Relaxed structures from a DFT study of the reaction H2O(g) → OH* + H* (dissociative adsorption; OH goes to the Si atom and H to the C atom) at an atom of a step's edge and a top atom bonded to it (bare Si and bare C) on otherwise H-covered 4H-SiC(000-1) with bilayer steps

They can include metastable forms and reference structures, such as a clean host or a free molecule. Learned potentials proposed many of the starting structures, and made any amorphous part.

A slab (C80H72OSi80), relaxed in r2SCAN+rVV10 with the first 96 atoms held:
233
Lattice="12.2996 0 0 0 21.3035 0 0 0 20" pbc="T T F"
H 0 0 6
H 3.075 0 6
H 6.15 0 6
H 9.225 0 6
H 1.537 2.663 6
H 4.612 2.663 6
H 7.687 2.663 6
H 10.762 2.663 6
H 0 5.326 6
H 3.075 5.326 6
H 6.15 5.326 6
H 9.225 5.326 6
H 1.537 7.989 6
H 4.612 7.989 6
H 7.687 7.989 6
H 10.762 7.989 6
H 0 10.652 6
H 3.075 10.652 6
H 6.15 10.652 6
H 9.225 10.652 6
H 1.537 13.315 6
H 4.612 13.315 6
H 7.687 13.315 6
H 10.762 13.315 6
H 0 15.978 6
H 3.075 15.978 6
H 6.15 15.978 6
H 9.225 15.978 6
H 1.537 18.641 6
H 4.612 18.641 6
H 7.687 18.641 6
H 10.762 18.641 6
Si 0 0 7.49
Si 3.075 0 7.49
Si 6.15 0 7.49
Si 9.225 0 7.49
Si 1.537 2.663 7.49
Si 4.612 2.663 7.49
Si 7.687 2.663 7.49
Si 10.762 2.663 7.49
Si 0 5.326 7.49
Si 3.075 5.326 7.49
Si 6.15 5.326 7.49
Si 9.225 5.326 7.49
Si 1.537 7.989 7.49
Si 4.612 7.989 7.49
Si 7.687 7.989 7.49
Si 10.762 7.989 7.49
Si 0 10.652 7.49
Si 3.075 10.652 7.49
Si 6.15 10.652 7.49
Si 9.225 10.652 7.49
Si 1.537 13.315 7.49
Si 4.612 13.315 7.49
Si 7.687 13.315 7.49
Si 10.762 13.315 7.49
Si 0 15.978 7.49
Si 3.075 15.978 7.49
Si 6.15 15.978 7.49
Si 9.225 15.978 7.49
Si 1.537 18.641 7.49
Si 4.612 18.641 7.49
Si 7.687 18.641 7.49
Si 10.762 18.641 7.49
C 0 1.775 8.117
C 3.075 1.775 8.117
C 6.15 1.775 8.117
C 9.225 1.775 8.117
C 1.537 4.438 8.117
C 4.612 4.438 8.117
C 7.687 4.438 8.117
C 10.762 4.438 8.117
C 0 7.101 8.117
C 3.075 7.101 8.117
C 6.15 7.101 8.117
C 9.225 7.101 8.117
C 1.537 9.764 8.117
C 4.612 9.764 8.117
C 7.687 9.764 8.117
C 10.762 9.764 8.117
C 0 12.427 8.117
C 3.075 12.427 8.117
C 6.15 12.427 8.117
C 9.225 12.427 8.117
C 1.537 15.09 8.117
C 4.612 15.09 8.117
C 7.687 15.09 8.117
C 10.762 15.09 8.117
C 0 17.753 8.117
C 3.075 17.753 8.117
C 6.15 17.753 8.117
C 9.225 17.753 8.117
C 1.537 20.416 8.117
C 4.612 20.416 8.117
C 7.687 20.416 8.117
C 10.762 20.416 8.117
Si 0 1.778 10.002
Si 3.074 1.776 10.001
Si 6.149 1.774 10.001
Si 9.226 1.776 10.002
Si 1.536 4.442 9.998
Si 4.608 4.434 9.99
Si 7.69 4.433 9.995
Si 10.764 4.441 9.998
Si 0.001 7.107 10
Si 3.063 7.117 9.996
Si 6.15 7.113 9.998
Si 9.232 7.109 9.996
Si 1.54 9.761 10.002
Si 4.602 9.772 10.014
Si 7.694 9.764 9.998
Si 10.768 9.763 10
Si 0.004 12.421 10
Si 3.081 12.423 10.003
Si 6.14 12.424 10.001
Si 9.225 12.423 9.998
Si 1.539 15.088 10.009
Si 4.612 15.088 10.009
Si 7.686 15.088 10.009
Si 10.763 15.087 10.009
Si 0.001 17.745 10.014
Si 3.075 17.745 10.014
Si 6.15 17.745 10.014
Si 9.225 17.745 10.014
Si 1.537 20.42 9.986
Si 4.612 20.419 9.986
Si 7.687 20.419 9.986
Si 10.762 20.42 9.986
C 1.537 0.888 10.591
C 4.612 0.888 10.591
C 7.687 0.889 10.591
C 10.762 0.888 10.591
C 0 3.554 10.591
C 3.074 3.554 10.591
C 6.148 3.554 10.59
C 9.226 3.553 10.592
C 1.537 6.215 10.583
C 4.606 6.212 10.574
C 7.688 6.212 10.588
C 10.761 6.215 10.582
C 0 8.873 10.632
C 3.067 8.871 10.631
C 6.161 8.867 10.645
C 9.228 8.873 10.63
C 1.539 11.532 10.631
C 4.612 11.547 10.637
C 7.687 11.534 10.629
C 10.763 11.533 10.63
C 0.001 14.194 10.629
C 3.075 14.197 10.628
C 6.151 14.198 10.628
C 9.225 14.195 10.628
C 0 19.537 10.567
C 3.075 19.537 10.567
C 6.15 19.537 10.567
C 9.225 19.537 10.567
C 1.537 16.867 10.664
C 4.613 16.868 10.664
C 7.688 16.867 10.663
C 10.763 16.866 10.664
H 1.537 0.882 11.692
H 4.612 0.881 11.692
H 7.687 0.881 11.692
H 10.762 0.882 11.692
H 6.148 3.545 11.693
H 0 3.558 11.693
H 3.073 3.555 11.692
H 9.227 3.554 11.693
H 1.536 6.208 11.683
H 4.516 6.165 11.667
H 7.784 6.179 11.686
H 10.764 6.203 11.682
H 0 19.582 11.661
H 3.075 19.582 11.661
H 6.15 19.582 11.661
H 9.225 19.582 11.661
Si 0.012 8.866 12.515
Si 3.132 8.924 12.536
Si 9.227 8.873 12.509
Si 6.093 9.075 12.503
Si 1.546 11.513 12.524
Si 7.689 11.536 12.519
Si 10.767 11.515 12.521
Si 0.003 14.171 12.518
Si 3.076 14.169 12.518
Si 6.149 14.172 12.517
Si 9.227 14.176 12.517
Si 4.608 11.484 12.568
Si 1.538 16.842 12.565
Si 4.613 16.842 12.565
Si 7.688 16.843 12.565
Si 10.764 16.842 12.565
H 6.212 6.596 12.688
H 3.152 7.479 13.027
H 9.214 7.466 13.031
H 12.297 7.46 13.033
C 1.546 9.727 13.123
C 7.691 9.738 13.121
C 10.765 9.731 13.12
C 0.003 12.394 13.116
C 3.071 12.403 13.121
C 6.154 12.404 13.118
C 9.232 12.399 13.117
C 10.765 15.05 13.115
C 1.538 15.051 13.114
C 4.613 15.052 13.114
C 7.689 15.051 13.113
C 4.612 9.759 13.151
O 6.001 7.333 13.288
C 0.001 17.602 13.313
C 3.075 17.602 13.313
C 6.151 17.602 13.313
C 9.226 17.602 13.313
H 0 18.693 13.302
H 3.075 18.693 13.302
H 6.151 18.693 13.302
H 9.228 18.692 13.302
H 5.056 7.261 13.54
H 1.556 9.744 14.222
H 10.764 9.736 14.22
H 7.663 9.762 14.218
H 0.004 12.402 14.217
H 3.064 12.402 14.221
H 6.163 12.406 14.219
H 9.227 12.406 14.217
H 1.539 15.038 14.215
H 4.613 15.037 14.215
H 7.688 15.038 14.214
H 10.764 15.038 14.216
H 0.001 17.301 14.369
H 3.075 17.3 14.369
H 6.151 17.3 14.369
H 9.226 17.3 14.369

A slab (C80H72OSi80), relaxed in r2SCAN+rVV10 with the first 96 atoms held:
233
Lattice="12.2996 0 0 0 21.3035 0 0 0 20" pbc="T T F"
H 0 0 6
H 3.075 0 6
H 6.15 0 6
H 9.225 0 6
H 1.537 2.663 6
H 4.612 2.663 6
H 7.687 2.663 6
H 10.762 2.663 6
H 0 5.326 6
H 3.075 5.326 6
H 6.15 5.326 6
H 9.225 5.326 6
H 1.537 7.989 6
H 4.612 7.989 6
H 7.687 7.989 6
H 10.762 7.989 6
H 0 10.652 6
H 3.075 10.652 6
H 6.15 10.652 6
H 9.225 10.652 6
H 1.537 13.315 6
H 4.612 13.315 6
H 7.687 13.315 6
H 10.762 13.315 6
H 0 15.978 6
H 3.075 15.978 6
H 6.15 15.978 6
H 9.225 15.978 6
H 1.537 18.641 6
H 4.612 18.641 6
H 7.687 18.641 6
H 10.762 18.641 6
Si 0 0 7.49
Si 3.075 0 7.49
Si 6.15 0 7.49
Si 9.225 0 7.49
Si 1.537 2.663 7.49
Si 4.612 2.663 7.49
Si 7.687 2.663 7.49
Si 10.762 2.663 7.49
Si 0 5.326 7.49
Si 3.075 5.326 7.49
Si 6.15 5.326 7.49
Si 9.225 5.326 7.49
Si 1.537 7.989 7.49
Si 4.612 7.989 7.49
Si 7.687 7.989 7.49
Si 10.762 7.989 7.49
Si 0 10.652 7.49
Si 3.075 10.652 7.49
Si 6.15 10.652 7.49
Si 9.225 10.652 7.49
Si 1.537 13.315 7.49
Si 4.612 13.315 7.49
Si 7.687 13.315 7.49
Si 10.762 13.315 7.49
Si 0 15.978 7.49
Si 3.075 15.978 7.49
Si 6.15 15.978 7.49
Si 9.225 15.978 7.49
Si 1.537 18.641 7.49
Si 4.612 18.641 7.49
Si 7.687 18.641 7.49
Si 10.762 18.641 7.49
C 0 1.775 8.117
C 3.075 1.775 8.117
C 6.15 1.775 8.117
C 9.225 1.775 8.117
C 1.537 4.438 8.117
C 4.612 4.438 8.117
C 7.687 4.438 8.117
C 10.762 4.438 8.117
C 0 7.101 8.117
C 3.075 7.101 8.117
C 6.15 7.101 8.117
C 9.225 7.101 8.117
C 1.537 9.764 8.117
C 4.612 9.764 8.117
C 7.687 9.764 8.117
C 10.762 9.764 8.117
C 0 12.427 8.117
C 3.075 12.427 8.117
C 6.15 12.427 8.117
C 9.225 12.427 8.117
C 1.537 15.09 8.117
C 4.612 15.09 8.117
C 7.687 15.09 8.117
C 10.762 15.09 8.117
C 0 17.753 8.117
C 3.075 17.753 8.117
C 6.15 17.753 8.117
C 9.225 17.753 8.117
C 1.537 20.416 8.117
C 4.612 20.416 8.117
C 7.687 20.416 8.117
C 10.762 20.416 8.117
Si 0 1.778 10.002
Si 3.075 1.778 10.002
Si 6.149 1.777 10.001
Si 9.225 1.776 10.001
Si 1.537 4.442 9.998
Si 4.61 4.441 9.996
Si 7.688 4.435 9.994
Si 10.763 4.44 9.998
Si 0.002 7.104 10
Si 3.07 7.112 10.001
Si 6.148 7.1 10
Si 9.228 7.102 9.997
Si 1.541 9.759 10.002
Si 4.597 9.769 10.01
Si 7.694 9.763 9.993
Si 10.769 9.762 9.999
Si 0.004 12.421 9.999
Si 3.08 12.421 10.003
Si 6.138 12.423 10.001
Si 9.226 12.424 9.996
Si 1.539 15.087 10.009
Si 4.611 15.088 10.009
Si 7.686 15.088 10.008
Si 10.764 15.088 10.008
Si 0.001 17.746 10.014
Si 3.075 17.745 10.014
Si 6.149 17.746 10.014
Si 9.225 17.746 10.014
Si 1.538 20.421 9.986
Si 4.612 20.421 9.986
Si 7.687 20.421 9.986
Si 10.762 20.421 9.986
C 1.537 0.888 10.591
C 4.612 0.888 10.591
C 7.687 0.888 10.59
C 10.762 0.888 10.591
C 0 3.554 10.591
C 3.075 3.554 10.591
C 6.149 3.554 10.591
C 9.225 3.553 10.591
C 1.537 6.214 10.583
C 4.61 6.216 10.58
C 7.689 6.212 10.579
C 10.762 6.215 10.584
C -0.001 8.872 10.633
C 3.066 8.871 10.63
C 6.161 8.865 10.635
C 9.227 8.872 10.632
C 1.538 11.532 10.63
C 4.611 11.541 10.641
C 7.687 11.536 10.625
C 10.762 11.532 10.63
C 0 14.194 10.629
C 3.075 14.196 10.629
C 6.15 14.197 10.628
C 9.225 14.195 10.628
C 0 19.537 10.567
C 3.075 19.537 10.567
C 6.15 19.537 10.567
C 9.225 19.537 10.567
C 1.537 16.866 10.664
C 4.612 16.867 10.664
C 7.688 16.867 10.663
C 10.763 16.867 10.663
H 1.537 0.882 11.692
H 4.612 0.882 11.692
H 7.687 0.881 11.692
H 10.763 0.882 11.692
H 0.001 3.557 11.693
H 3.074 3.558 11.693
H 6.149 3.555 11.692
H 9.225 3.554 11.692
H 1.539 6.205 11.682
H 4.599 6.197 11.678
H 7.705 6.175 11.677
H 10.764 6.201 11.684
H 0 19.583 11.661
H 3.075 19.583 11.661
H 6.15 19.583 11.661
H 9.225 19.583 11.661
Si 0.013 8.866 12.514
Si 3.121 8.899 12.537
Si 9.222 8.89 12.503
Si 6.093 9.088 12.472
Si 1.543 11.512 12.523
Si 7.689 11.55 12.511
Si 10.766 11.517 12.519
Si 0.002 14.171 12.517
Si 3.077 14.166 12.518
Si 6.146 14.171 12.516
Si 9.227 14.18 12.516
Si 4.605 11.473 12.574
Si 1.538 16.84 12.565
Si 4.612 16.841 12.565
Si 7.687 16.843 12.564
Si 10.764 16.844 12.564
H 3.085 7.471 13.019
H 12.296 7.462 13.037
H 9.16 7.482 13.059
C 1.543 9.732 13.121
C 10.762 9.729 13.124
C 7.686 9.757 13.111
C 0.001 12.394 13.117
C 3.071 12.398 13.124
C 6.15 12.402 13.119
C 9.232 12.403 13.116
C 1.539 15.048 13.115
C 4.611 15.051 13.115
C 7.687 15.05 13.113
C 10.765 15.052 13.115
C 4.612 9.733 13.16
O 6.13 7.346 13.342
C 0.001 17.601 13.313
C 3.075 17.6 13.314
C 6.15 17.601 13.313
C 9.225 17.601 13.313
H 0.003 18.692 13.302
H 3.073 18.691 13.302
H 6.15 18.691 13.302
H 9.225 18.692 13.302
H 7.018 7.16 13.69
H 5.526 7.54 14.084
H 1.553 9.744 14.22
H 10.763 9.738 14.223
H 7.651 9.797 14.209
H 0.002 12.402 14.217
H 3.059 12.399 14.224
H 6.167 12.407 14.219
H 9.224 12.411 14.216
H 1.538 15.035 14.216
H 4.612 15.037 14.216
H 7.687 15.038 14.214
H 10.764 15.04 14.215
H 0.001 17.3 14.369
H 3.075 17.299 14.37
H 6.15 17.299 14.369
H 9.225 17.299 14.369

A slab (C80H72OSi80), relaxed in r2SCAN+rVV10 with the first 96 atoms held:
233
Lattice="12.2996 0 0 0 21.3035 0 0 0 20" pbc="T T F"
H 0 0 6
H 3.075 0 6
H 6.15 0 6
H 9.225 0 6
H 1.537 2.663 6
H 4.612 2.663 6
H 7.687 2.663 6
H 10.762 2.663 6
H 0 5.326 6
H 3.075 5.326 6
H 6.15 5.326 6
H 9.225 5.326 6
H 1.537 7.989 6
H 4.612 7.989 6
H 7.687 7.989 6
H 10.762 7.989 6
H 0 10.652 6
H 3.075 10.652 6
H 6.15 10.652 6
H 9.225 10.652 6
H 1.537 13.315 6
H 4.612 13.315 6
H 7.687 13.315 6
H 10.762 13.315 6
H 0 15.978 6
H 3.075 15.978 6
H 6.15 15.978 6
H 9.225 15.978 6
H 1.537 18.641 6
H 4.612 18.641 6
H 7.687 18.641 6
H 10.762 18.641 6
Si 0 0 7.49
Si 3.075 0 7.49
Si 6.15 0 7.49
Si 9.225 0 7.49
Si 1.537 2.663 7.49
Si 4.612 2.663 7.49
Si 7.687 2.663 7.49
Si 10.762 2.663 7.49
Si 0 5.326 7.49
Si 3.075 5.326 7.49
Si 6.15 5.326 7.49
Si 9.225 5.326 7.49
Si 1.537 7.989 7.49
Si 4.612 7.989 7.49
Si 7.687 7.989 7.49
Si 10.762 7.989 7.49
Si 0 10.652 7.49
Si 3.075 10.652 7.49
Si 6.15 10.652 7.49
Si 9.225 10.652 7.49
Si 1.537 13.315 7.49
Si 4.612 13.315 7.49
Si 7.687 13.315 7.49
Si 10.762 13.315 7.49
Si 0 15.978 7.49
Si 3.075 15.978 7.49
Si 6.15 15.978 7.49
Si 9.225 15.978 7.49
Si 1.537 18.641 7.49
Si 4.612 18.641 7.49
Si 7.687 18.641 7.49
Si 10.762 18.641 7.49
C 0 1.775 8.117
C 3.075 1.775 8.117
C 6.15 1.775 8.117
C 9.225 1.775 8.117
C 1.537 4.438 8.117
C 4.612 4.438 8.117
C 7.687 4.438 8.117
C 10.762 4.438 8.117
C 0 7.101 8.117
C 3.075 7.101 8.117
C 6.15 7.101 8.117
C 9.225 7.101 8.117
C 1.537 9.764 8.117
C 4.612 9.764 8.117
C 7.687 9.764 8.117
C 10.762 9.764 8.117
C 0 12.427 8.117
C 3.075 12.427 8.117
C 6.15 12.427 8.117
C 9.225 12.427 8.117
C 1.537 15.09 8.117
C 4.612 15.09 8.117
C 7.687 15.09 8.117
C 10.762 15.09 8.117
C 0 17.753 8.117
C 3.075 17.753 8.117
C 6.15 17.753 8.117
C 9.225 17.753 8.117
C 1.537 20.416 8.117
C 4.612 20.416 8.117
C 7.687 20.416 8.117
C 10.762 20.416 8.117
Si 0.001 1.778 10.002
Si 3.074 1.776 10.001
Si 6.15 1.774 10.001
Si 9.226 1.775 10.001
Si 1.537 4.443 9.998
Si 4.61 4.435 9.994
Si 7.692 4.429 9.988
Si 10.765 4.44 9.998
Si 0.003 7.107 10
Si 3.064 7.122 9.998
Si 6.154 7.114 10.002
Si 9.235 7.106 9.992
Si 1.542 9.761 10.003
Si 4.599 9.772 10.016
Si 7.689 9.765 9.998
Si 10.769 9.764 10
Si 0.004 12.421 10
Si 3.08 12.422 10.002
Si 6.138 12.425 10.001
Si 9.224 12.424 9.998
Si 1.539 15.087 10.009
Si 4.611 15.088 10.009
Si 7.685 15.089 10.008
Si 10.763 15.088 10.008
Si 0 17.745 10.014
Si 3.075 17.745 10.014
Si 6.149 17.745 10.014
Si 9.225 17.745 10.014
Si 1.537 20.42 9.986
Si 4.612 20.419 9.986
Si 7.687 20.419 9.986
Si 10.763 20.42 9.986
C 1.538 0.889 10.591
C 4.612 0.889 10.59
C 7.688 0.888 10.59
C 10.763 0.888 10.591
C 0.001 3.554 10.591
C 3.075 3.554 10.592
C 6.151 3.554 10.59
C 9.226 3.552 10.591
C 1.539 6.215 10.583
C 4.611 6.215 10.587
C 7.695 6.207 10.57
C 10.764 6.215 10.583
C -0.001 8.873 10.632
C 3.065 8.872 10.631
C 6.16 8.868 10.648
C 9.226 8.872 10.631
C 1.537 11.533 10.63
C 4.61 11.547 10.635
C 7.686 11.536 10.627
C 10.761 11.532 10.63
C -0.001 14.194 10.629
C 3.074 14.197 10.628
C 6.149 14.198 10.627
C 9.225 14.195 10.628
C 0 19.537 10.567
C 3.075 19.537 10.567
C 6.15 19.537 10.567
C 9.225 19.537 10.567
C 1.537 16.867 10.664
C 4.612 16.868 10.663
C 7.687 16.868 10.663
C 10.762 16.867 10.664
H 1.537 0.882 11.692
H 4.612 0.881 11.692
H 7.687 0.88 11.692
H 10.763 0.881 11.692
H 6.153 3.545 11.692
H 0.001 3.558 11.693
H 3.073 3.555 11.693
H 9.226 3.553 11.692
H 7.769 6.142 11.663
H 1.539 6.209 11.682
H 4.487 6.172 11.684
H 10.769 6.203 11.683
H 0 19.582 11.661
H 3.075 19.582 11.661
H 6.15 19.582 11.661
H 9.225 19.582 11.661
Si 0.012 8.865 12.515
Si 3.123 8.902 12.546
Si 9.216 8.897 12.502
Si 6.084 9.077 12.512
Si 1.543 11.511 12.524
Si 7.685 11.547 12.516
Si 10.764 11.517 12.52
Si 0.001 14.17 12.518
Si 3.076 14.166 12.518
Si 6.144 14.171 12.516
Si 9.226 14.178 12.516
Si 4.604 11.473 12.566
Si 1.537 16.84 12.565
Si 4.611 16.842 12.565
Si 7.686 16.843 12.565
Si 10.763 16.844 12.565
H 5.816 6.636 12.748
H 3.088 7.468 13.009
H 9.143 7.477 13.04
H 12.294 7.459 13.032
C 1.539 9.732 13.121
C 10.759 9.725 13.124
C 7.684 9.758 13.122
C -0.001 12.393 13.117
C 3.07 12.399 13.12
C 6.147 12.404 13.116
C 9.23 12.402 13.116
C 1.537 15.048 13.114
C 4.61 15.052 13.113
C 7.686 15.051 13.112
C 10.763 15.052 13.114
C 4.602 9.747 13.153
H 7.223 7.099 13.288
O 6.273 7.324 13.266
C 0 17.601 13.314
C 3.074 17.601 13.314
C 6.149 17.601 13.313
C 9.224 17.601 13.313
H 0.002 18.692 13.307
H 3.071 18.692 13.305
H 6.15 18.692 13.307
H 9.225 18.692 13.307
H 1.55 9.744 14.22
H 10.76 9.735 14.223
H 7.665 9.794 14.219
H 0.001 12.401 14.217
H 3.065 12.396 14.22
H 6.158 12.405 14.217
H 9.223 12.41 14.216
H 1.538 15.035 14.215
H 4.611 15.036 14.214
H 7.685 15.038 14.213
H 10.762 15.039 14.215
H 0 17.297 14.369
H 3.075 17.297 14.369
H 6.149 17.296 14.368
H 9.224 17.296 14.368
